Relaxed point defects in Ta4GeO12 (I-4)

Each is one defect in a periodic cell, named by the atoms that it adds and removes. Nearby atoms may have rearranged, and its site needn't be the most stable one. Unless it was free, the lattice is the bulk crystal's, which may come from another functional.

One O vacancy (Ge5O59Ta20), relaxed in r2SCAN:
84
Lattice="0 10.7502 0 -10.7502 0 0 16.1254 -16.1254 9.5477" pbc="T T T"
O -8.871 0.432 0.023
Ta -2.364 1.272 0.037
O -7.265 2.954 0.004
O -2.896 3.537 0
Ta -8.36 9.344 0.036
O -1.847 10.295 0.026
O -0.882 6.438 0.055
Ge 0.212 5.051 0.678
O -1.08 4.433 1.839
O 1.161 6.217 1.755
O -5.829 7.292 1.842
Ta -4.074 -3.006 1.868
O -1.829 -2.465 1.907
O 2.447 -1.876 1.916
O -4.375 -1.105 1.936
O -6.38 1.104 1.93
O -2.419 1.84 1.912
O 1.808 2.517 1.888
Ta -6.634 3.014 1.879
O -4.881 3.444 1.858
Ta -2.896 4.089 1.938
O -7.207 4.925 1.969
O -3.478 5.832 1.958
Ta 2.951 6.665 1.961
Ge -5.376 0.001 2.831
O 2.893 -3.536 3.832
O -3.523 -2.923 3.816
Ta -1.305 -2.388 3.774
O 0.457 -1.894 3.776
O 4.27 -0.986 3.756
O 1.909 0.458 3.836
O -4.27 0.988 3.754
Ta -2.389 1.307 3.841
O -0.443 1.904 3.803
Ta 1.314 2.394 3.791
O 3.539 2.914 3.809
O -2.892 3.533 3.83
O 1.003 -6.476 3.884
O -0.972 -4.262 3.878
Ta 2.391 -1.31 3.864
O -1.896 -0.452 3.866
Ge 0.011 -5.369 4.785
O 8.288 -8.904 5.729
O 1.867 -8.296 5.725
Ta 4.075 -7.759 5.693
O 5.837 -7.266 5.693
O -1.096 -6.349 5.707
O 1.107 -4.391 5.722
O 4.929 -3.476 5.672
Ta 6.689 -2.981 5.683
O 8.896 -2.454 5.738
O 2.474 -1.845 5.734
O 6.364 -1.098 5.726
O 4.413 -9.645 5.75
Ta 7.77 -6.677 5.754
O 3.481 -5.831 5.774
O 7.286 -4.909 5.817
Ta 2.994 -4.069 5.774
Ge 5.387 -10.755 6.661
O 11.216 -12.655 7.595
O 4.298 -11.74 7.599
O 6.512 -9.826 7.618
O 10.322 -8.855 7.589
Ta 12.09 -8.361 7.605
O 3.535 -7.86 7.63
O 7.85 -7.245 7.631
O 2.94 -3.53 7.646
Ta 9.448 -2.366 7.603
Ta 2.402 -12.064 7.688
O 8.886 -11.189 7.698
O 12.665 -10.302 7.681
Ta 8.395 -9.427 7.653
O 11.728 -6.485 7.695
O 9.75 -4.254 7.711
O 7.187 -2.824 7.667
Ge 10.751 -5.366 8.604
O 11.87 -15.14 9.513
O 15.694 -14.149 9.507
Ta 6.741 -13.886 9.531
O 8.307 -8.867 9.537
O 12.636 -8.308 9.543
Ta 14.849 -7.887 9.524
O 5.849 -7.279 9.493
O 9.621 -6.33 9.516
